Relaxed crystal structures

AsTeO4Br (I4/mmm), relaxed in r2SCAN+rVV10:
{"group": "I4/mmm", "cell": {"a": 6.786, "c": 12.249}, "sites": [["As", "4d", 0, 0.5, 0.25], ["Te", "4e", 0, 0, 0.1619], ["Br", "4e", 0, 0, 0.3662], ["O", "16n", 0, 0.3051, 0.1642]]}

AsTeO4Br (P4/n), relaxed in r2SCAN+rVV10:
{"group": "P4/n", "origin": 2, "cell": {"a": 6.576, "c": 6.057}, "sites": [["As", "2a", 0.25, 0.75, 0], ["Te", "2c", 0.25, 0.25, 0.1229], ["Br", "2c", 0.25, 0.25, 0.5293], ["O", "8g", 0.3329, 0.5588, 0.1641]]}

AsTeO4Br (P-1), relaxed in r2SCAN+rVV10:
{"group": "P-1", "cell": {"a": 6.81, "b": 6.797, "c": 5.921, "alpha": 118.36, "beta": 90.07, "gamma": 90}, "sites": [["As", "2i", 0.2509, 0.7455, -0.0055], ["Te", "2i", 0.2494, 0.3427, 0.2137], ["Br", "2i", 0.2485, 0.1415, 0.7349], ["O", "2i", 0.5565, 0.3578, 0.2089], ["O", "2i", 0.2363, 0.6409, 0.2031], ["O", "2i", 0.9417, 0.3304, 0.2106], ["O", "2i", 0.2654, 0.0226, 0.191]]}

AsTeO4Br (P21/m), relaxed in r2SCAN+rVV10:
{"group": "P2_1/m", "cell": {"a": 5.285, "b": 5.509, "c": 8.097, "beta": 96.99}, "sites": [["As", "2a", 0, 0, 0], ["O", "2e", 0.2251, 0.25, 0.9648], ["O", "2e", 0.7924, 0.25, 0.0448], ["O", "4f", 0.1421, -0.0058, 0.2208], ["Te", "2e", 0.3787, 0.25, 0.2674], ["Br", "2e", 0.2813, 0.25, 0.5686]]}

AsTeO4Br (P21/m), relaxed in r2SCAN+rVV10:
{"group": "P2_1/m", "cell": {"a": 8.021, "b": 6.83, "c": 4.61, "beta": 76.14}, "sites": [["Te", "2e", 0.2793, 0.25, 0.3257], ["As", "2e", 0.5989, 0.25, 0.6797], ["O", "2e", 0.3911, 0.25, 0.9008], ["O", "2e", 0.5491, 0.25, 0.3433], ["O", "4f", 0.7108, 0.054, 0.7389], ["Br", "2e", 1.0072, 0.25, 0.1232]]}

AsTeO4Br (P-1), relaxed in r2SCAN+rVV10:
{"group": "P-1", "cell": {"a": 5.048, "b": 4.573, "c": 10.334, "alpha": 96.5, "beta": 94.98, "gamma": 88.07}, "sites": [["As", "1a", 0, 0, 0], ["As", "1e", 0.5, 0.5, 0], ["O", "2i", 0.1939, 0.6732, 0.9502], ["O", "2i", 0.3122, 0.1971, 0.0575], ["O", "2i", 0.0131, 0.9248, 0.171], ["O", "2i", 0.5271, 0.6726, 0.1699], ["Te", "2i", 0.3618, 1.0147, 0.2474], ["Br", "2i", 0.2287, 0.716, 0.4303]]}

AsTeO4Br (Pmn21), relaxed in r2SCAN+rVV10:
{"group": "Pmn2_1", "cell": {"a": 6.867, "b": 8.598, "c": 4.53}, "sites": [["As", "2a", 0, 0.0862, 0], ["Te", "2a", 0, 0.7951, 0.4628], ["Br", "2a", 0, 0.5537, 0.8131], ["O", "2a", 0, 0.0365, 0.3609], ["O", "2a", 0, 0.8991, 0.8522], ["O", "4b", 0.1972, 0.1906, 0.9143]]}

AsTeO4Br (Pnma), relaxed in r2SCAN+rVV10:
{"group": "Pnma", "cell": {"a": 10.45, "b": 6.816, "c": 6.798}, "sites": [["Te", "4c", 0.3567, 0.25, 0.9658], ["Br", "4c", 0.1179, 0.25, 0.9651], ["As", "4c", 0.2472, 0.25, 0.4632], ["O", "4c", 0.3498, 0.25, 0.2707], ["O", "4c", 0.3474, 0.25, 0.6577], ["O", "8d", 0.3548, 0.5573, 0.9631]]}

AsTeO4Br (P21/m), relaxed in r2SCAN+rVV10:
{"group": "P2_1/m", "cell": {"a": 6.804, "b": 6.815, "c": 5.92, "beta": 118.33}, "sites": [["As", "2e", 0.7455, 0.25, 0.9946], ["Te", "2e", 0.3428, 0.25, 0.214], ["Br", "2e", 0.1421, 0.25, 0.7352], ["O", "4f", 0.3442, 0.5573, 0.2101], ["O", "2e", 0.641, 0.25, 0.2039], ["O", "2e", 0.0227, 0.25, 0.1914]]}

AsTeO4Br (P21), relaxed in r2SCAN+rVV10:
{"group": "P2_1", "cell": {"a": 9.112, "b": 4.531, "c": 11.68, "beta": 104.01}, "sites": [["As", "2a", 0.0948, 0, 0.103], ["As", "2a", 0.2719, 0.4931, 0.2739], ["Te", "2a", 0.2012, 0.0605, 0.8731], ["Te", "2a", 0.3909, 0.7133, 0.5617], ["Br", "2a", 0.1512, 0.0486, 0.6102], ["Br", "2a", 0.4085, 0.4364, 0.8682], ["O", "2a", 0.0305, 0.3148, 0.8227], ["O", "2a", 0.0559, 0.7683, 0.9669], ["O", "2a", 0.1324, 0.2358, 0.2343], ["O", "2a", 0.2272, 0.1862, 0.0365], ["O", "2a", 0.2443, 0.6368, 0.3997], ["O", "2a", 0.2544, 0.7593, 0.1694], ["O", "2a", 0.4296, 0.091, 0.5015], ["O", "2a", 0.4436, 0.3482, 0.284]]}
